Relaxed point defects in Zr2TiN (Immm)

Each is one defect in a periodic cell, named by the atoms that it adds and removes. Nearby atoms may have rearranged, and its site needn't be the most stable one. Unless it was free, the lattice is the bulk crystal's, which may come from another functional.

Ir in place of one Zr atom (IrN15Ti15Zr29), relaxed in r2SCAN:
60
Lattice="0 0 -9.9653 -8.3156 -6.1255 4.9826 -8.3156 6.1255 -4.9826" pbc="T T T"
Zr -9.947 4.172 -13.354
Zr -6.676 4.172 -13.354
Zr -11.61 2.048 -11.494
Zr -8.311 1.951 -11.497
Zr -5.012 2.048 -11.494
Ti -9.885 4.113 -10.09
Ti -6.738 4.113 -10.091
Ti -13.273 0.003 -9.958
Ti -3.35 0.003 -9.958
N -13.289 2.041 -9.955
N -9.966 2.038 -9.964
N -6.656 2.038 -9.964
N -3.334 2.041 -9.954
Ti -9.969 -0.022 -9.942
Ti -6.654 -0.021 -9.942
Zr -8.312 6.115 -8.512
Zr -11.623 2.081 -8.445
Zr -8.311 2.096 -8.448
Zr -5 2.081 -8.445
Zr -9.989 -4.125 -6.499
Zr -6.634 -4.125 -6.5
Zr -13.299 0.015 -6.484
Zr -9.974 0.016 -6.515
Zr -6.649 0.016 -6.515
Zr -3.323 0.015 -6.483
Zr -9.971 4.098 -6.459
Zr -6.652 4.098 -6.459
Ti -8.311 -6.107 -4.959
N -8.311 -4.082 -5.004
Ti -11.618 -2.051 -5.002
Ti -8.312 -2.052 -5.024
Ti -5.005 -2.051 -5.002
N -11.632 -0.004 -4.986
N -8.312 0 -4.999
N -4.991 -0.004 -4.985
Ti -11.601 2.042 -4.951
Ti -5.022 2.042 -4.951
N -14.905 -0.04 -4.904
N -1.719 -0.04 -4.902
Ti -8.312 2.055 -4.937
N -8.311 4.111 -4.934
Zr -9.968 -0.042 -3.464
Zr -6.655 -0.042 -3.464
Zr -9.946 -4.131 -3.422
Zr -6.676 -4.13 -3.423
Zr -13.25 -0.028 -3.427
Zr -3.374 -0.028 -3.426
Ir -8.308 -5.554 -1.822
Zr -11.646 -2.07 -1.507
Zr -8.311 -2.075 -1.53
Zr -4.977 -2.07 -1.507
Ti -9.923 -4.133 -0.066
Ti -6.7 -4.132 -0.066
N -9.974 -2.077 0.009
N -6.649 -2.076 0.01
N -13.316 -2.044 0.047
N -3.307 -2.044 0.047
Zr -11.633 -2.073 1.535
Zr -8.311 -2.1 1.527
Zr -4.99 -2.073 1.535

Ir in place of one Ti atom (IrN15Ti14Zr30), relaxed in r2SCAN:
60
Lattice="0 0 -9.9653 -8.3156 -6.1255 4.9826 -8.3156 6.1255 -4.9826" pbc="T T T"
Zr -11.641 2.055 -11.485
Zr -8.311 2.06 -11.491
Zr -4.982 2.055 -11.485
Ir -16.626 0.002 -9.962
Ti -13.261 0.002 -9.965
Ti -9.96 0.002 -9.964
Ti -6.663 0.002 -9.964
Ti -3.361 0.002 -9.964
N -13.318 2.045 -9.964
N -9.972 2.045 -9.964
N -6.65 2.045 -9.964
N -3.305 2.045 -9.964
Ti -9.977 4.09 -9.964
Ti -6.646 4.09 -9.964
Zr -11.64 2.055 -8.443
Zr -8.311 2.06 -8.437
Zr -4.982 2.055 -8.443
Zr -9.973 -4.141 -6.513
Zr -6.649 -4.141 -6.513
Zr -13.294 0.003 -6.496
Zr -9.964 0.002 -6.509
Zr -6.659 0.002 -6.509
Zr -3.329 0.002 -6.496
Zr -9.973 4.145 -6.513
Zr -6.649 4.146 -6.513
N -8.311 -4.058 -4.981
Ti -11.627 -2.042 -4.981
Ti -8.311 -2.049 -4.981
Ti -4.996 -2.042 -4.981
N -14.963 0.002 -4.98
N -11.618 0.002 -4.981
N -8.312 0.002 -4.981
N -5.004 0.002 -4.981
N -1.66 0.002 -4.981
Ti -11.627 2.047 -4.981
Ti -4.996 2.046 -4.981
Ti -8.312 2.054 -4.981
N -8.311 4.063 -4.981
Zr -13.294 0.002 -3.466
Zr -9.964 0.002 -3.453
Zr -6.659 0.002 -3.454
Zr -3.329 0.002 -3.466
Zr -9.974 -4.141 -3.449
Zr -6.65 -4.142 -3.449
Zr -9.974 4.146 -3.449
Zr -6.649 4.147 -3.449
Zr -8.311 -6.123 -1.522
Zr -11.64 -2.051 -1.52
Zr -8.311 -2.055 -1.526
Zr -4.982 -2.051 -1.52
Ti -9.977 -4.085 0.002
Ti -6.646 -4.085 0.002
N -13.318 -2.04 0.001
N -9.972 -2.04 0.001
N -6.65 -2.04 0.001
N -3.305 -2.04 0.001
Zr -8.312 -6.123 1.526
Zr -11.64 -2.05 1.523
Zr -8.311 -2.055 1.529
Zr -4.982 -2.05 1.523

Ir in place of one N atom (IrN14Ti15Zr30), relaxed in r2SCAN:
60
Lattice="0 0 -9.9653 -8.3156 -6.1255 4.9826 -8.3156 6.1255 -4.9826" pbc="T T T"
Ti -8.355 6.079 -14.883
Zr -11.643 1.969 -11.515
Zr -8.312 2.013 -11.479
Zr -4.985 1.99 -11.484
Zr -8.336 6.081 -11.506
Ti -10.024 4.074 -10.058
N -13.289 1.999 -9.995
N -9.991 2.044 -9.971
N -6.646 2.128 -9.968
Ti -13.269 -0.055 -9.884
Ti -10.022 0.014 -9.923
Ti -3.317 -0.033 -9.927
Ti -6.663 0.086 -9.908
N -3.315 1.995 -9.948
Ti -6.639 4.164 -9.91
Zr -11.663 2.058 -8.438
Zr -8.325 2.109 -8.444
Zr -4.978 2.107 -8.444
Zr -9.95 0.044 -6.561
Zr -6.634 0.002 -6.584
Zr -9.976 -4.167 -6.504
Zr -6.646 -4.235 -6.512
Zr -13.296 -0.01 -6.454
Zr -3.34 0.004 -6.548
Zr -9.995 4.02 -6.457
Zr -6.661 4.09 -6.448
Ti -11.519 -2.107 -5.148
Ti -8.289 -2.061 -5.096
Ti -4.984 -2.066 -5.088
N -8.277 -0.016 -5.074
N -8.325 -4.112 -4.991
N -11.538 -0.071 -5.016
N -4.991 -0.025 -5.049
N -1.71 -0.002 -5.014
Ti -8.287 2.027 -5.001
Ti -5.006 2.017 -4.952
Ti -11.709 1.971 -4.917
N -8.333 4.046 -4.922
Ir -14.592 0.975 -4.043
Zr -6.643 -4.081 -3.525
Zr -9.863 -0.006 -3.513
Zr -6.636 0.028 -3.53
Zr -3.367 -0.036 -3.488
Zr -9.937 -4.057 -3.434
Zr -0.215 -0.129 -3.374
Zr -10.028 4.026 -3.43
Zr -6.672 4.095 -3.384
Zr -12.85 -0.472 -3.252
Zr -4.958 -1.917 -1.587
Zr -8.436 -1.836 -1.598
Zr -11.656 -2.154 -1.414
Ti -6.912 -3.761 -0.707
N -6.695 -1.881 -0.11
Ti -9.986 -4.086 -0.02
N -3.375 -2.092 0.003
N -9.987 -2.021 0.042
N -13.32 -2.087 0.107
Zr -8.305 -2.091 1.479
Zr -5.069 -2.114 1.456
Zr -11.628 -2.083 1.594
